Relaxed structures from a DFT study of cyclo[C(C(C)(CH2))CHCHC(CH2)CHCH] adsorbed on Ru(0001)

They can include metastable forms and reference structures, such as a clean host or a free molecule. Learned potentials proposed many of the starting structures, and made any amorphous part.

A slab (C10H8Ru100), relaxed in rev-vdW-DF2 with the first 50 atoms held:
118
Lattice="13.5531 0 0 -6.7765 11.7373 0 0 0 22.5" pbc="T T F"
Ru 0 1.565 6
Ru 2.711 1.565 6
Ru 5.421 1.565 6
Ru 8.132 1.565 6
Ru 10.842 1.565 6
Ru -1.355 3.912 6
Ru 1.355 3.912 6
Ru 4.066 3.912 6
Ru 6.777 3.912 6
Ru 9.487 3.912 6
Ru -2.711 6.26 6
Ru 0 6.26 6
Ru 2.711 6.26 6
Ru 5.421 6.26 6
Ru 8.132 6.26 6
Ru -4.066 8.607 6
Ru -1.355 8.607 6
Ru 1.355 8.607 6
Ru 4.066 8.607 6
Ru 6.776 8.607 6
Ru -5.421 10.955 6
Ru -2.711 10.955 6
Ru 0 10.955 6
Ru 2.711 10.955 6
Ru 5.421 10.955 6
Ru 1.355 0.782 8.138
Ru 4.066 0.782 8.138
Ru 6.777 0.782 8.138
Ru 9.487 0.782 8.138
Ru 12.198 0.782 8.138
Ru 0 3.13 8.138
Ru 2.711 3.13 8.138
Ru 5.421 3.13 8.138
Ru 8.132 3.13 8.138
Ru 10.843 3.13 8.138
Ru -1.355 5.477 8.138
Ru 1.355 5.477 8.138
Ru 4.066 5.477 8.138
Ru 6.777 5.477 8.138
Ru 9.487 5.477 8.138
Ru -2.711 7.825 8.138
Ru 0 7.825 8.138
Ru 2.711 7.825 8.138
Ru 5.421 7.825 8.138
Ru 8.132 7.825 8.138
Ru -4.066 10.172 8.138
Ru -1.355 10.172 8.138
Ru 1.355 10.172 8.138
Ru 4.066 10.172 8.138
Ru 6.777 10.172 8.138
Ru 5.425 1.545 10.232
Ru 0.003 1.565 10.273
Ru 2.722 1.56 10.294
Ru 8.139 1.574 10.28
Ru 10.841 1.565 10.271
Ru -1.357 3.908 10.28
Ru 1.348 3.915 10.265
Ru 4.035 3.923 10.276
Ru 6.798 3.909 10.27
Ru 9.486 3.908 10.26
Ru -2.714 6.258 10.285
Ru 0.002 6.258 10.267
Ru 2.711 6.256 10.268
Ru 5.422 6.262 10.272
Ru 8.141 6.258 10.28
Ru -4.062 8.606 10.271
Ru -1.357 8.596 10.285
Ru 1.363 8.602 10.27
Ru 4.066 8.607 10.269
Ru 6.778 8.613 10.274
Ru -0.006 10.946 10.269
Ru -5.42 10.952 10.274
Ru -2.704 10.96 10.287
Ru 2.71 10.958 10.269
Ru 5.422 10.958 10.272
Ru 1.351 0.74 12.337
Ru 9.496 0.767 12.344
Ru 12.206 0.787 12.342
Ru -0.047 3.099 12.33
Ru 5.418 3.146 12.308
Ru 10.832 3.123 12.338
Ru -1.381 5.476 12.329
Ru 6.807 5.53 12.319
Ru 9.487 5.472 12.342
Ru -2.724 7.82 12.342
Ru -0.005 7.841 12.329
Ru 8.136 7.827 12.338
Ru 2.73 7.868 12.326
Ru 5.448 7.865 12.329
Ru -1.351 10.115 12.343
Ru -4.055 10.175 12.342
Ru 1.356 10.164 12.339
Ru 4.064 10.179 12.335
Ru 6.772 10.178 12.338
Ru 4.024 0.721 12.434
Ru 6.889 0.697 12.385
Ru 2.647 3.091 12.431
Ru 1.312 5.514 12.432
Ru 4.114 5.546 12.44
Ru 8.107 3.158 12.463
C 5.524 1.443 13.592
C 5.786 2.665 14.356
C 7.199 3.08 14.518
C 4.622 3.524 14.472
C 2.159 5.128 14.529
C 3.301 2.9 14.551
C 2.113 3.672 14.561
C 4.676 4.982 14.554
C 3.478 5.759 14.566
C 0.955 5.893 14.603
H 3.261 1.868 14.904
H 1.186 3.207 14.909
H 5.606 5.453 14.885
H 3.527 6.792 14.922
H 1.029 6.942 14.901
H 7.828 2.294 14.96
H 7.335 4.034 15.045
H 0.05 5.389 14.952

A slab (C10H8Ru100), relaxed in rev-vdW-DF2 with the first 50 atoms held:
118
Lattice="13.5531 0 0 -6.7765 11.7373 0 0 0 22.5" pbc="T T F"
Ru 0 1.565 6
Ru 2.711 1.565 6
Ru 5.421 1.565 6
Ru 8.132 1.565 6
Ru 10.842 1.565 6
Ru -1.355 3.912 6
Ru 1.355 3.912 6
Ru 4.066 3.912 6
Ru 6.777 3.912 6
Ru 9.487 3.912 6
Ru -2.711 6.26 6
Ru 0 6.26 6
Ru 2.711 6.26 6
Ru 5.421 6.26 6
Ru 8.132 6.26 6
Ru -4.066 8.607 6
Ru -1.355 8.607 6
Ru 1.355 8.607 6
Ru 4.066 8.607 6
Ru 6.776 8.607 6
Ru -5.421 10.955 6
Ru -2.711 10.955 6
Ru 0 10.955 6
Ru 2.711 10.955 6
Ru 5.421 10.955 6
Ru 1.355 0.782 8.138
Ru 4.066 0.782 8.138
Ru 6.777 0.782 8.138
Ru 9.487 0.782 8.138
Ru 12.198 0.782 8.138
Ru 0 3.13 8.138
Ru 2.711 3.13 8.138
Ru 5.421 3.13 8.138
Ru 8.132 3.13 8.138
Ru 10.843 3.13 8.138
Ru -1.355 5.477 8.138
Ru 1.355 5.477 8.138
Ru 4.066 5.477 8.138
Ru 6.777 5.477 8.138
Ru 9.487 5.477 8.138
Ru -2.711 7.825 8.138
Ru 0 7.825 8.138
Ru 2.711 7.825 8.138
Ru 5.421 7.825 8.138
Ru 8.132 7.825 8.138
Ru -4.066 10.172 8.138
Ru -1.355 10.172 8.138
Ru 1.355 10.172 8.138
Ru 4.066 10.172 8.138
Ru 6.777 10.172 8.138
Ru 0.014 1.574 10.246
Ru 9.494 3.92 10.243
Ru 2.716 1.565 10.276
Ru 5.418 1.563 10.265
Ru 8.121 1.582 10.283
Ru 10.838 1.585 10.253
Ru -1.366 3.917 10.271
Ru 1.365 3.921 10.277
Ru 4.061 3.911 10.278
Ru 6.779 3.917 10.287
Ru -2.72 6.257 10.282
Ru 0.006 6.267 10.274
Ru 2.71 6.262 10.276
Ru 5.413 6.261 10.28
Ru 8.138 6.251 10.291
Ru -4.066 8.607 10.27
Ru -1.36 8.604 10.275
Ru 1.35 8.606 10.274
Ru 4.066 8.612 10.269
Ru 6.781 8.609 10.274
Ru -5.424 10.947 10.266
Ru -2.716 10.948 10.279
Ru 2.71 10.947 10.271
Ru 5.431 10.935 10.267
Ru -0.011 10.954 10.278
Ru 6.718 0.74 12.327
Ru 1.4 0.797 12.317
Ru 4.064 0.772 12.341
Ru 12.267 0.798 12.313
Ru 2.71 3.125 12.343
Ru 5.382 3.138 12.333
Ru 0.05 3.162 12.318
Ru -1.306 5.508 12.335
Ru 1.356 5.486 12.342
Ru 4.067 5.482 12.342
Ru 6.722 5.515 12.337
Ru -2.72 7.81 12.349
Ru -0.01 7.821 12.342
Ru 2.702 7.823 12.334
Ru 5.419 7.803 12.33
Ru 8.149 7.802 12.345
Ru 1.317 10.144 12.327
Ru -4.063 10.165 12.34
Ru -1.373 10.161 12.344
Ru 9.439 0.745 12.351
Ru 10.966 3.087 12.435
Ru 9.477 5.538 12.446
Ru 4.021 10.194 12.386
Ru 6.766 10.15 12.42
Ru 8.026 3.07 12.466
C 9.561 3.943 13.618
C 9.022 2.861 14.428
C 9.585 0.306 14.526
C 12.361 1.013 14.47
C 9.95 1.69 14.462
C 11.358 2.074 14.465
C 3.83 10.976 14.5
C 5.236 11.349 14.478
C 6.301 10.345 14.554
C 7.625 2.839 14.682
H -0.194 1.268 14.84
H 8.595 0.037 14.903
H 11.611 2.989 15.01
H 7.132 3.766 14.98
H 5.981 9.376 14.957
H 3.579 10.047 15.023
H 7.224 10.702 15.03
H 7.162 1.923 15.059

A slab (C10H8Ru100), relaxed in rev-vdW-DF2 with the first 50 atoms held:
118
Lattice="13.5531 0 0 -6.7765 11.7373 0 0 0 22.5" pbc="T T F"
Ru 0 1.565 6
Ru 2.711 1.565 6
Ru 5.421 1.565 6
Ru 8.132 1.565 6
Ru 10.842 1.565 6
Ru -1.355 3.912 6
Ru 1.355 3.912 6
Ru 4.066 3.912 6
Ru 6.777 3.912 6
Ru 9.487 3.912 6
Ru -2.711 6.26 6
Ru 0 6.26 6
Ru 2.711 6.26 6
Ru 5.421 6.26 6
Ru 8.132 6.26 6
Ru -4.066 8.607 6
Ru -1.355 8.607 6
Ru 1.355 8.607 6
Ru 4.066 8.607 6
Ru 6.776 8.607 6
Ru -5.421 10.955 6
Ru -2.711 10.955 6
Ru 0 10.955 6
Ru 2.711 10.955 6
Ru 5.421 10.955 6
Ru 1.355 0.782 8.138
Ru 4.066 0.782 8.138
Ru 6.777 0.782 8.138
Ru 9.487 0.782 8.138
Ru 12.198 0.782 8.138
Ru 0 3.13 8.138
Ru 2.711 3.13 8.138
Ru 5.421 3.13 8.138
Ru 8.132 3.13 8.138
Ru 10.843 3.13 8.138
Ru -1.355 5.477 8.138
Ru 1.355 5.477 8.138
Ru 4.066 5.477 8.138
Ru 6.777 5.477 8.138
Ru 9.487 5.477 8.138
Ru -2.711 7.825 8.138
Ru 0 7.825 8.138
Ru 2.711 7.825 8.138
Ru 5.421 7.825 8.138
Ru 8.132 7.825 8.138
Ru -4.066 10.172 8.138
Ru -1.355 10.172 8.138
Ru 1.355 10.172 8.138
Ru 4.066 10.172 8.138
Ru 6.777 10.172 8.138
Ru 5.432 6.253 10.24
Ru -5.388 10.968 10.233
Ru 2.7 10.975 10.233
Ru -0.012 1.557 10.299
Ru 2.715 1.569 10.277
Ru 5.425 1.569 10.277
Ru 8.135 1.57 10.272
Ru 10.843 1.562 10.267
Ru -1.35 3.909 10.283
Ru 1.359 3.914 10.274
Ru 4.065 3.914 10.277
Ru 6.776 3.909 10.276
Ru 9.492 3.909 10.284
Ru -2.709 6.262 10.273
Ru 0.004 6.26 10.266
Ru 2.717 6.253 10.273
Ru 8.133 6.259 10.278
Ru -4.072 8.613 10.285
Ru -1.357 8.609 10.275
Ru 1.358 8.61 10.28
Ru 4.068 8.602 10.287
Ru 6.78 8.578 10.263
Ru -2.707 10.95 10.274
Ru 0 10.954 10.28
Ru 5.395 10.968 10.26
Ru 1.381 0.834 12.325
Ru 4.098 0.821 12.335
Ru 6.793 0.781 12.337
Ru 9.489 0.775 12.33
Ru 0.009 3.138 12.346
Ru 2.721 3.139 12.341
Ru 5.426 3.134 12.34
Ru 8.139 3.132 12.339
Ru 10.862 3.115 12.34
Ru -1.34 5.442 12.33
Ru 9.476 5.419 12.329
Ru 1.361 5.474 12.34
Ru 4.08 5.493 12.338
Ru 6.75 5.454 12.33
Ru 0.041 7.835 12.329
Ru 2.682 7.798 12.341
Ru -1.317 10.221 12.329
Ru 1.382 10.172 12.334
Ru 6.789 10.176 12.275
Ru 12.252 0.799 12.447
Ru -2.628 7.787 12.423
Ru 5.377 7.839 12.446
Ru 4.017 10.142 12.415
Ru 8.141 7.737 12.452
Ru -4.008 10.233 12.455
C 5.348 9.441 13.71
C 6.384 10.225 14.367
C 6.177 11.688 14.441
C 9.015 7.461 14.533
C -3.28 8.203 14.502
C 7.692 9.587 14.496
C -3.359 9.664 14.537
C -2.028 7.518 14.557
C 7.763 8.136 14.579
C -4.618 10.339 14.586
H 11.96 0.233 14.831
H 0.192 0.518 14.947
H 9.058 6.421 14.873
H -2.028 6.473 14.883
H 6.878 7.606 14.936
H -1.141 8.082 14.864
H -2.469 10.199 14.885
H -4.648 11.368 14.948
